Relaxed structures: CdRu on amorphous HfO2

The learned potential PET-MAD made the oxide and the electrode by melting and quenching. DFT then relaxed the atoms toward forces of 0.1 eV/Å.

A periodic stack of oxide and electrode (Cd35Hf42O84Ru34), relaxed in r2SCAN:
195
Lattice="10.5 0 0 0 10.5 0 0 0 27.5695" pbc="T T T"
Hf 3.977 6.037 0.11
O 8.913 3.346 0.234
Hf 5.491 0.432 0.337
O 7.06 9.505 0.82
O 1.25 2.474 0.889
Hf 6.994 7.374 0.979
O 0.241 8.082 1.113
O 9.056 0.996 1.541
O 5.61 6.023 1.517
O 3.445 4.591 1.593
O 0.663 4.976 1.559
O 3.21 7.171 1.657
O 1.956 10.236 1.711
O 4.682 9.794 1.79
Hf 10.471 9.97 1.941
O 6.125 1.456 2.077
O 8.621 6.773 2.204
Hf 1.986 3.543 2.474
Hf 0.077 6.592 2.521
Hf 3.175 8.977 2.761
O 6.62 8.018 2.906
Hf 6.923 10.008 2.916
Hf 4.334 5.763 3.068
O 8.979 9.219 3.139
Hf 9.133 2.264 3.152
O 3.012 2.04 3.413
O 1.259 7.991 3.529
Hf 5.021 2.066 3.638
O 0.086 0.707 3.67
O 0.351 3.299 3.694
O 5.362 4.104 3.676
O 2.588 4.982 4.032
O 7.979 0.992 4.117
O 8.102 3.715 4.069
O 4.207 7.535 4.104
O 5.366 0.141 4.217
Hf 8.18 7.459 4.236
O 9.766 5.996 4.317
O 2.563 9.936 4.575
Hf 1.572 1.322 5.027
O 7.388 9.235 5.038
O 6.646 6.423 5.156
Hf 9.262 10.341 5.353
Hf 9.768 4.232 5.483
Hf 6.547 4.296 5.46
O 9.813 8.351 5.484
Hf 1.368 8.494 5.493
O 5.831 2.3 5.551
O 10.191 2.152 5.812
O 2.654 2.745 6.002
Hf 2.635 4.753 6.028
Hf 4.806 7.286 6.019
Hf 6.235 0.139 6.076
O 4.678 5.16 6.211
O 0.732 10.34 6.209
O 2.709 7.108 6.256
O 0.771 4.897 6.549
O 8.153 4.372 6.598
O 5.189 9.088 6.662
O 8.08 0.359 6.874
Cd 4.523 2.145 7.758
Cd 10.409 1.998 8.084
Cd 2.471 7.514 9.014
Cd 7.751 0.917 9.057
Cd 5.688 7.304 9.333
Cd 5.374 4.416 9.453
Cd 3.99 9.878 9.525
Cd 2.316 2.161 9.61
Cd 8.363 3.78 9.798
Cd 8.819 8.182 9.784
Cd 0.987 9.866 10.117
Ru 5.353 1.657 10.189
Cd 2.358 5.022 10.278
Ru 10.083 1.646 10.701
Cd 10.249 5.739 10.817
Ru 7.388 6.076 11.129
Cd 6.587 9.681 11.196
Ru 7.788 1.652 11.731
Ru 3.786 3.286 11.818
Ru 3.001 0.873 11.876
Ru 6.369 3.694 11.888
Cd 4.622 6.077 12.03
Ru 1.115 2.953 12.093
Ru 9.505 9.816 12.205
Cd 1.546 7.738 12.28
Ru 8.972 7.578 12.54
Ru 9.009 4.017 12.62
Cd 4.167 8.989 12.561
Ru 5.245 1.495 12.888
Ru 1.22 10.464 13.151
Ru 2.351 4.94 13.33
Ru 6.612 7.789 13.292
Ru 9.706 1.548 13.531
Ru 6.955 5.404 13.647
Ru 10.455 5.949 13.702
Ru 7.475 0.137 13.767
Ru 2.755 2.452 13.964
Ru 7.335 2.705 14.036
Ru 4.95 3.789 14.134
Ru 0.463 3.61 14.441
Ru 9.592 9.828 14.943
Cd 3.5 10.42 14.932
Cd 4.479 6.732 14.968
Ru 8.903 7.356 15.016
Ru 8.752 4.652 15.127
Cd 1.458 8.222 15.11
Ru 6.053 9.16 15.136
Ru 5.79 1.321 15.491
Ru 2.503 4.955 15.718
Cd 0.969 1.203 15.841
Ru 8.382 1.364 15.914
Ru 0.259 5.866 16.339
Cd 3.667 2.576 16.707
Cd 6.688 3.659 16.683
Ru 7.626 9.397 16.832
Cd 7.483 6.399 17.116
Ru 9.96 8.256 17.115
Cd 9.873 3.339 17.307
Ru 2.558 6.967 17.365
Cd 4.676 8.88 17.432
Cd 4.74 5.34 17.58
Cd 6.347 1.002 18.112
Cd 1.772 9.513 18.125
Cd 9.687 0.424 18.18
Cd 1.968 4.377 18.378
Cd 1.603 1.729 19.13
Cd 0.441 6.772 19.124
Cd 8.3 8.366 19.305
Cd 3.825 7.237 19.668
O 5.802 1.892 20.275
O 8.543 0.213 20.869
O 0.291 5.605 21.205
O 5.862 9.409 21.215
Hf 4.351 2.866 21.271
O 7.836 7.197 21.294
O 3.182 4.638 21.422
Hf 6.713 0.617 21.534
Hf 1.273 3.859 21.463
O 5.041 6.907 21.48
Hf 10.316 0.478 21.64
O 10.32 2.475 21.969
O 2.625 2.227 22.058
O 1.7 10.199 22.16
O 5.527 4.19 22.35
Hf 9.379 6.479 22.298
O 10.065 8.691 22.422
Hf 6.415 8.023 22.476
O 4.899 1.218 22.71
Hf 4.175 5.794 22.845
O 7.43 1.915 23.014
O 8.789 4.603 22.983
Hf 1.476 8.448 23.209
Hf 3.09 0.72 23.322
O 2.425 6.666 23.261
Hf 7.047 3.79 23.536
O 7.165 9.86 23.483
O 1.157 3.943 23.561
O 9.915 0.672 23.654
O 8.122 7.4 23.907
O 3.281 9.282 23.912
O 0.081 6.66 24.034
Hf 10.028 2.758 24.064
O 5.154 7.34 24.062
Hf 9.118 9.252 24.361
O 3.621 4.657 24.495
Hf 6.768 0.957 24.843
Hf 1.622 5.468 24.871
O 0.707 9.142 24.861
O 5.699 2.781 24.956
O 2.745 1.571 25.122
O 7.206 5.057 25.089
O 8.246 2.654 25.22
O 10.079 4.456 25.414
Hf 8.944 6.262 25.516
Hf 4.263 8.485 25.561
O 8.332 0.044 25.721
Hf 3.922 3.187 25.86
O 5.372 10.239 25.858
O 0.263 2.094 26.107
O 2.801 7.014 26.111
O 9.306 8.154 26.129
O 2.268 4.28 26.571
Hf 7.126 3.938 26.744
O 0.429 6.223 26.652
O 2.633 9.519 26.695
Hf 0.86 8.254 26.764
O 5.141 4.369 27.032
Hf 1.955 0.895 27.099
Hf 9.057 1.338 27.087
O 6.896 1.724 27.058
O 5.297 7.513 27.054
Hf 0.321 4.052 27.321
O 7.893 5.875 27.291
O 0.107 10.346 27.413
O 3.858 1.658 27.462

A periodic stack of oxide and electrode (Cd35Hf42O84Ru34), relaxed in r2SCAN:
195
Lattice="10.5 0 0 0 10.5 0 0 0 27.2199" pbc="T T T"
O 0.228 0.451 0.005
O 6.233 8.337 0.108
Hf 4.903 2.697 0.241
O 8.815 7.521 0.345
Hf 7.121 10.133 0.394
O 4.094 0.785 0.485
O 6.649 1.553 0.786
O 0.545 5.248 0.903
Hf 2.001 6.955 0.938
O 3.335 8.573 1.007
O 3.328 2.989 1.506
O 8.776 9.913 1.608
O 1.803 0.398 1.771
O 6.412 6.32 1.804
Hf 5.021 7.864 1.781
Hf 10.283 0.87 1.941
O 8.982 2.65 1.869
O 3.653 6.14 1.901
O 5.609 3.596 2.026
O 0.824 7.912 2.168
O 6.064 9.598 2.172
Hf 9.369 7.894 2.354
Hf 3.526 1.086 2.465
Hf 10.201 4.301 2.526
O 8.87 5.868 2.628
Hf 7.048 2.35 2.732
Hf 3.737 4.392 2.954
O 0.561 2.433 3.116
O 1.707 4.805 3.283
O 5.433 1.137 3.607
O 7.84 8.028 3.728
O 10.406 10.236 3.701
Hf 6.919 6.035 3.762
O 3.151 10.08 3.826
O 5.357 7.692 3.919
O 7.974 0.925 3.988
O 3.174 2.437 4.041
O 7.575 3.921 3.984
Hf 6.652 9.81 4.149
O 5.058 5 4.38
O 10.405 7.54 4.395
O 10.226 4.52 4.672
O 2.534 7.415 4.712
Hf 1.44 9.221 4.716
Hf 1.291 2.859 4.911
Hf 1.183 5.942 5.113
Hf 9.462 0.448 5.411
Hf 3.748 0.693 5.52
O 1.535 0.963 5.495
O 8.027 6.067 5.541
Hf 4.238 7.953 5.639
O 5.308 9.795 5.646
O 9.646 2.404 5.842
Hf 8.354 4.036 5.813
O 2.401 4.428 5.806
O 8.044 9.534 5.75
Hf 9.155 7.758 6.007
O 0.042 9.369 6.224
O 2.891 9.401 6.327
Hf 4.531 4.323 6.539
O 4.127 2.284 6.604
O 6.569 3.914 6.628
O 0.208 6.518 6.734
O 4.524 6.427 6.772
Cd 10.144 0.56 8.573
Cd 3.335 1.796 8.749
Cd 1.413 6.184 8.72
Cd 7.32 10.484 8.887
Cd 0.782 3.29 9
Cd 6.491 4.556 9.027
Cd 8.294 7.696 9.04
Cd 1.863 9.258 8.954
Ru 3.733 4.59 9.252
Cd 4.505 7.26 9.818
Cd 8.51 2.504 9.95
Cd 4.764 10.196 9.99
Cd 9.322 5.281 10.075
Ru 5.473 2.431 10.576
Ru 1.264 0.892 10.795
Ru 9.155 9.717 10.866
Ru 2.741 3.255 10.976
Ru 0.546 7.622 10.973
Ru 6.797 6.221 11.198
Ru 2.497 5.865 11.281
Ru 6.709 8.711 11.265
Ru 2.779 9.098 11.524
Ru 7.01 0.853 11.667
Ru 4.978 4.608 11.667
Ru 0.378 3.353 11.807
Ru 8.813 7.403 12.004
Ru 3.558 1.114 12.127
Ru 9.557 1.274 12.375
Cd 7.973 3.818 12.47
Ru 0.087 5.614 12.619
Ru 0.5 9.638 12.604
Cd 4.572 7.354 12.728
Ru 5.512 2.51 13.192
Ru 8.079 9.531 13.236
Ru 1.762 7.346 13.274
Ru 5.358 10.119 13.268
Ru 1.384 1.499 13.374
Cd 2.77 4.187 13.497
Ru 2.8 9.828 13.856
Ru 5.79 5.086 13.973
Ru 7.619 1.366 14.101
Ru 10.042 3.058 14.46
Ru 3.868 1.464 14.643
Ru 9.885 0.325 14.697
Cd 8.403 5.45 14.733
Cd 6.431 7.736 14.807
Cd 9.8 8.004 14.753
Ru 0.716 5.636 15.024
Cd 3.654 6.229 15.298
Ru 4.828 3.726 15.618
Ru 4.524 9.826 15.839
Ru 7.692 9.916 15.87
Ru 6.026 1.477 15.969
Cd 1.971 3.349 15.989
Cd 1.991 8.222 16.013
Cd 1.651 0.578 16.112
Cd 8.698 1.861 16.738
Cd 9.9 4.284 17.145
Cd 9.98 9.65 17.385
Cd 4.62 7.69 17.62
Cd 3.867 1.609 17.73
Cd 7.732 7.683 17.693
Cd 6.632 3.655 17.774
Cd 0.208 6.82 17.777
Cd 3.772 4.759 17.94
Cd 6.125 10.19 18.111
Cd 2.328 9.753 18.57
Cd 1.424 4.161 19.46
Cd 5.751 6.04 19.613
O 8.598 1.952 20.285
O 6.359 9.833 20.357
Hf 8.1 4.093 20.634
O 1.39 2.097 20.672
O 5.022 1.908 20.92
Hf 3.135 1.211 21.044
O 4.333 7.365 21.138
Hf 6.983 1.084 21.195
O 4.569 4.715 21.334
O 7.315 5.805 21.305
O 1.698 5.295 21.434
O 0.088 10.181 21.411
O 9.864 3.925 21.518
Hf 10.188 1.624 21.646
O 3.368 9.92 21.706
Hf 5.131 9.071 21.754
O 6.984 3.127 21.916
O 9.515 6.975 22.034
Hf 3.352 6.034 22.23
Hf 5.034 3.282 22.584
O 8.427 0.845 22.675
Hf 0.134 5.42 22.691
Hf 10.402 8.717 22.659
O 5.97 0.21 22.813
O 3.327 2.046 22.877
O 1.501 7.401 22.96
Hf 7.633 6.716 23.132
O 5.965 8.046 23.34
O 0.514 1.848 23.513
O 3.525 4.362 23.631
O 8.706 5.047 23.731
O 8.621 8.554 23.669
O 6.056 5.082 23.954
O 1.072 4.536 24.217
O 3.783 6.856 24.197
Hf 7.174 0.725 24.352
O 6.089 2.443 24.392
Hf 2.203 2.77 24.448
O 0.361 9.42 24.544
Hf 7.532 3.897 24.937
O 10.454 6.734 25.03
Hf 1.978 7.657 24.968
O 8.562 2.169 25.062
Hf 4.422 5.113 25.308
O 7.474 7.176 25.332
Hf 5.29 8.29 25.316
Hf 10.334 1.103 25.375
O 2.052 0.991 25.493
O 3.414 9.035 25.545
Hf 9.313 8.303 25.649
O 6.053 10.161 25.666
O 8.562 10.246 25.915
O 0.494 2.964 26.033
O 3.634 3.339 25.973
Hf 0.208 4.916 26.126
O 2.26 6.013 26.241
O 6.111 4.28 26.507
O 8.644 4.867 26.461
O 5.084 6.585 26.484
O 1.169 8.388 26.773
Hf 2.298 10.215 27.04
Hf 7.16 6.228 27.124

A periodic stack of oxide and electrode (Cd35Hf42O84Ru34), relaxed in r2SCAN:
195
Lattice="10.5 0 0 0 10.5 0 0 0 27.2988" pbc="T T T"
O 1.024 0.857 0.239
Hf 2.792 10.321 0.229
Hf 0.975 4.79 0.345
O 6.018 1.121 0.406
Hf 6.424 9.676 0.814
O 9.793 6.166 1.009
O 7.138 5.487 1.101
O 8.024 2.605 1.286
O 7.601 8.024 1.31
O 10.329 3.57 1.423
O 1.93 6.414 1.352
O 4.548 6.417 1.418
Hf 9.966 1.425 1.458
O 2.634 3.938 1.451
Hf 0.461 8.072 1.604
O 4.958 3.121 1.714
O 3.591 0.739 1.837
O 2.357 9.048 1.843
O 9.945 9.845 2.105
Hf 8.651 4.553 2.167
O 5.309 8.829 2.341
Hf 6.343 1.894 2.441
Hf 6.275 6.97 2.435
O 7.247 0.105 2.481
O 1.205 1.657 2.687
Hf 3.164 2.49 2.858
Hf 3.257 5.841 3.071
Hf 3.744 9.699 3.349
O 7.363 5.685 3.541
O 0.383 7.668 3.454
O 9.359 1.503 3.587
O 7.303 3.271 3.577
O 4.855 1.177 3.849
Hf 8.637 9.938 3.833
O 9.666 4.97 3.896
O 4.196 4.025 3.999
O 5.027 6.431 4.031
O 3.023 7.718 4.038
O 7.887 8.139 4.035
O 1.871 5.203 4.283
Hf 0.74 1.184 4.576
O 2.163 10.143 4.589
O 2.365 2.409 4.758
Hf 6.075 4.752 5.028
Hf 8.496 6.526 5.038
Hf 1.27 8.312 5.144
O 4.857 9.365 5.105
O 10.244 9.864 5.131
O 7.499 0.627 5.22
Hf 8.236 2.564 5.25
Hf 0.462 4.741 5.506
O 10.254 2.724 5.671
O 6.079 2.802 5.797
Hf 4.518 7.478 5.85
Hf 5.505 0.713 5.884
O 8.037 4.544 5.853
O 10.377 6.703 5.9
O 6.66 6.649 5.97
Hf 3.523 3.442 6.077
O 4.543 5.234 6.335
O 2.672 7.796 6.564
O 4.013 1.655 6.852
O 1.878 4.132 6.86
Cd 7.026 5.791 8.116
Cd 6.115 9.232 8.225
Cd 0.36 3.452 8.407
Cd 10.196 6.318 8.832
Cd 3.814 0.556 8.937
Cd 7.922 1.379 9.048
Cd 2.317 7.802 8.982
Cd 0.794 0.61 9.051
Cd 8.974 9.02 9.319
Ru 8.488 4.261 9.767
Cd 5.763 3.204 9.902
Cd 4.356 6.043 10.064
Ru 6.912 7.436 10.221
Ru 9.978 2.496 10.69
Ru 4.583 8.896 10.657
Ru 6.846 9.968 10.921
Ru 2.256 9.692 10.951
Ru 0.34 7.973 11.141
Ru 8.99 6.14 11.301
Ru 4.805 1.098 11.525
Cd 2.077 1.901 11.517
Ru 10.138 10.403 11.525
Ru 6.527 5.303 11.612
Cd 0.908 4.709 11.69
Ru 8.011 1.464 11.961
Ru 3.908 3.942 12.003
Ru 8.328 8.465 12.261
Ru 8.465 3.899 12.432
Cd 2.781 6.938 12.417
Ru 5.819 7.758 12.541
Ru 6.082 2.986 12.775
Ru 3.78 9.707 12.97
Ru 10.232 2.047 13.203
Ru 1.165 9.262 13.248
Ru 10.33 6.907 13.365
Ru 6.274 0.317 13.463
Ru 5.041 5.444 13.586
Ru 7.886 6.326 13.55
Ru 3.888 1.664 13.838
Ru 8.9 10.412 13.759
Cd 2.127 3.883 14.215
Ru 1.563 0.995 14.292
Ru 7.937 2.293 14.449
Ru 9.851 4.574 14.395
Ru 7.115 8.482 14.704
Cd 4.239 7.797 14.907
Cd 5.386 3.294 15.485
Cd 10.055 8.799 15.526
Ru 6.309 6.033 15.582
Cd 1.332 6.224 15.647
Cd 4.998 10.431 15.827
Ru 8.824 6.493 15.882
Cd 2.236 9.474 16.023
Cd 10.232 2.213 16.096
Ru 7.943 4.074 16.113
Cd 7.882 0.218 16.363
Cd 2.898 1.91 16.564
Cd 3.957 6.041 17.106
Ru 6.332 8.223 17.077
Cd 10.041 4.86 17.751
Cd 1.085 7.589 18.191
Cd 6.963 2.669 18.272
Cd 6.956 5.754 18.261
Cd 8.72 8.313 18.305
Cd 3.939 8.647 18.381
Cd 0.044 0.076 18.581
Cd 4.135 3.665 18.576
Cd 1.15 2.788 18.707
Cd 6.33 10.436 18.798
O 1.143 6.874 20.743
O 4.085 4.584 20.814
O 3.958 8.188 20.836
O 0.969 10.345 21.014
O 1.388 3.169 21.141
O 6.562 6.492 21.136
O 9.444 4.884 21.215
O 6.519 2.929 21.438
Hf 0.876 5.053 21.544
O 9.138 8.518 21.587
Hf 4.433 6.393 21.671
Hf 0.635 8.5 21.702
Hf 7.582 4.782 21.767
O 6.375 10.128 21.913
Hf 0.66 1.513 21.975
Hf 4.595 3.168 22.145
Hf 7.303 8.223 22.122
O 3.71 1.199 22.155
Hf 4.279 9.674 22.167
O 9.241 1.44 22.293
Hf 7.309 1.558 22.839
O 2.75 5.886 22.787
O 5.53 4.936 23.026
O 5.197 7.828 23.018
O 2.336 9.159 22.977
O 8.037 6.157 23.334
O 7.854 3.541 23.509
O 0.495 4.839 23.551
O 0.273 7.707 23.603
O 1.485 1.658 23.776
O 5.513 2.119 23.769
O 3.378 3.446 23.904
O 7.383 8.771 24.02
O 4.654 10.082 24.211
Hf 3.63 1.384 24.367
Hf 9.765 6.168 24.541
Hf 2.338 5.034 24.576
Hf 6.733 4.76 24.679
O 7.683 0.942 24.804
Hf 1.583 8.744 24.817
Hf 5.369 8.347 24.983
O 10.442 10.158 24.996
O 3.349 7.523 25.169
Hf 8.557 9.653 25.422
O 2.407 0.028 25.473
Hf 0.706 1.591 25.671
O 6.126 6.464 25.687
O 8.482 5.172 25.806
O 0.949 6.035 25.859
O 9.277 7.734 25.887
O 1.409 3.507 26.055
O 6.129 3.523 26.209
O 3.673 1.873 26.419
O 3.459 5.223 26.428
O 6.864 8.74 26.368
O 9.529 2.205 26.493
Hf 7.539 1.956 26.595
O 1.637 8.509 26.936
Hf 7.814 6.787 26.963
O 4.438 8.986 27.062
Hf 4.303 3.537 27.203
Hf 3.293 7.175 27.237
O 8.341 0.087 27.265

A periodic stack of oxide and electrode (Cd35Hf42O84Ru34), relaxed in r2SCAN:
195
Lattice="10.5 0 0 0 10.5 0 0 0 27.3442" pbc="T T T"
O 8.636 8.315 0.078
O 4.374 0.39 0.248
Hf 5.263 4.356 0.237
Hf 2.874 1.931 0.494
Hf 3.071 7.056 0.458
Hf 6.998 7.111 0.62
O 0.95 1.259 0.772
O 6.84 10.255 1.017
O 8.767 2.827 1.136
O 8.834 6.046 1.123
O 5.059 7.72 1.215
O 1.279 6.37 1.367
O 2.811 8.847 1.463
O 0.242 9.347 1.528
Hf 6.911 1.801 1.669
O 5.011 2.864 1.705
O 3.749 5.504 1.743
O 6.458 5.334 1.806
Hf 4.76 9.718 1.842
Hf 8.767 9.479 1.931
O 2.45 3.27 2.075
Hf 8.624 4.498 2.342
O 3.067 0.761 2.449
O 7.416 8.025 2.45
O 8.358 0.648 2.91
Hf 1.839 5.138 2.854
Hf 1.608 9.915 2.892
O 0.004 4.021 3.01
O 5.604 0.872 3.09
O 7.337 3.131 3.149
Hf 5.103 5.584 3.343
Hf 3.891 2.43 3.483
O 9.455 8.859 3.847
O 4.426 9.197 3.791
O 0.528 0.768 4.037
O 8.254 5.481 4.124
O 3.24 6.066 4.209
O 5.222 3.9 4.359
Hf 7.674 7.639 4.404
O 1.891 8.712 4.435
Hf 0.49 2.706 4.465
O 2.343 3.664 4.534
O 0.626 6.116 4.549
O 5.725 6.967 4.609
Hf 8.84 0.247 4.916
O 9.079 2.388 5.02
Hf 5.384 0.074 5.092
O 7.212 9.451 5.051
O 3.958 1.424 5.162
Hf 7.084 3.154 5.16
Hf 3.777 7.904 5.251
O 6.921 1.304 5.732
Hf 0.368 7.984 5.696
Hf 9.369 5.276 5.943
O 8.853 7.265 5.958
Hf 1.984 5.289 6.086
O 0.397 3.868 6.162
O 9.945 9.733 6.287
O 4.673 9.236 6.404
O 2.282 7.389 6.507
O 7.694 4.387 6.566
O 0.244 6.265 7.045
Cd 5.889 5.913 7.863
Cd 8.56 8.983 8.124
Ru 3.23 6.215 8.2
Cd 4.133 3.57 8.332
Cd 5.541 9.031 8.525
Cd 1.356 3.8 8.849
Cd 0.337 7.227 9.285
Ru 2.913 8.4 9.523
Cd 5.632 1.415 9.582
Cd 8.506 1.895 9.659
Cd 2.584 0.952 9.874
Ru 7.158 7.176 9.947
Cd 8.914 4.974 10.014
Cd 10.477 10.043 10.168
Cd 6.044 4.235 10.541
Ru 4.827 6.953 10.5
Ru 7.596 9.875 10.458
Cd 2.268 5.738 10.771
Ru 0.196 2.82 11.051
Ru 4.89 9.643 11.123
Ru 9.11 7.627 11.56
Ru 2.283 8.937 11.655
Ru 8.221 3.217 12.213
Ru 6.712 8.267 12.247
Ru 9.227 0.865 12.344
Ru 6.62 0.992 12.264
Ru 1.278 0.837 12.404
Cd 4.002 1.631 12.35
Ru 10.085 5.2 12.48
Ru 7.402 5.83 12.494
Ru 4.486 5.387 12.568
Cd 2.199 3.779 12.811
Ru 4.09 7.852 12.851
Ru 0.086 9.034 12.876
Ru 1.487 6.968 13.055
Ru 6.021 3.596 13.372
Ru 10.224 2.745 13.635
Ru 5.427 9.81 13.735
Ru 8.063 9.763 13.89
Ru 9.123 7.169 14.076
Cd 2.657 9.956 14.347
Ru 7.905 1.778 14.369
Ru 8.394 4.521 14.368
Ru 10.325 0.299 14.694
Ru 5.808 5.812 14.705
Ru 6.769 7.888 14.841
Ru 3.11 6.43 14.916
Cd 4.882 1.654 15.123
Cd 0.632 5.075 15.086
Ru 3.75 4.169 15.154
Cd 1.9 2.098 15.315
Cd 0.947 8.078 15.598
Ru 6.542 10.21 15.998
Ru 8.898 8.868 16.123
Cd 4.329 8.508 16.162
Cd 6.586 3.557 16.325
Cd 9.612 2.921 16.424
Cd 8.268 6.104 16.627
Cd 4.897 5.842 17.328
Cd 0.511 0.013 17.382
Cd 2.014 6.048 17.637
Cd 3.536 3.141 17.725
Cd 8.176 0.778 17.761
Cd 4.837 0.444 18.024
Cd 6.855 8.316 17.966
Cd 10.156 7.649 18.297
Cd 0.264 3.138 19.062
Cd 2.321 1.115 19.417
Cd 5.758 4.196 19.455
O 8.741 1.278 19.914
O 10.39 8.655 20.527
Hf 10.141 0.062 20.796
O 7.617 4.029 20.932
O 5.608 2.209 21.215
Hf 7.604 2.122 21.362
O 5.392 5.523 21.54
O 1.353 5.762 21.494
O 3.402 7.89 21.501
O 5.926 9.519 21.594
O 2.97 3.907 21.725
O 3.087 0.702 21.827
Hf 3.492 5.962 21.843
Hf 10.299 7.053 21.76
O 8.2 7.37 21.797
O 8.506 10.391 22.039
Hf 0.874 3.876 22.263
Hf 7.305 5.525 22.285
Hf 4.105 9.505 22.339
Hf 4.112 2.42 22.496
O 9.701 2.569 22.46
O 9.497 5.259 22.554
O 0.459 0.299 22.651
Hf 7.211 8.828 22.869
O 7.283 1.684 23.363
O 0.458 7.752 23.391
Hf 9.247 0.977 23.73
O 2.162 2.657 23.696
O 6.569 6.91 23.666
O 3.407 6.217 23.887
O 2.658 9.246 23.933
Hf 1.939 0.679 23.984
O 4.114 0.85 24.032
O 7.425 4.396 24.011
O 5.268 8.935 24.04
O 4.868 3.443 24.109
O 0.867 4.635 24.156
O 8.295 9.705 24.481
Hf 9.356 4.705 24.652
Hf 1.898 7.518 24.685
Hf 6.552 2.697 24.944
O 0.202 0.751 25.203
Hf 5.28 6.949 25.187
O 8.865 2.556 25.255
O 9.298 6.527 25.315
Hf 2.644 4.231 25.355
Hf 4.414 10.124 25.614
O 6.232 0.697 25.677
O 3.628 8.103 26.035
O 2.454 0.317 26.08
O 1.718 5.994 26.173
O 0.851 8.255 26.329
O 6.227 8.395 26.344
Hf 7.6 9.876 26.338
O 4.075 5.585 26.381
O 1.528 3.063 26.529
O 6.471 5.809 26.509
O 3.946 3.115 26.59
O 9.937 4.5 26.664
Hf 0.637 10.141 26.937
Hf 10.044 2.499 26.963
O 6.627 3.006 27.014
Hf 10.239 6.522 27.047
O 9.179 0.369 27.227
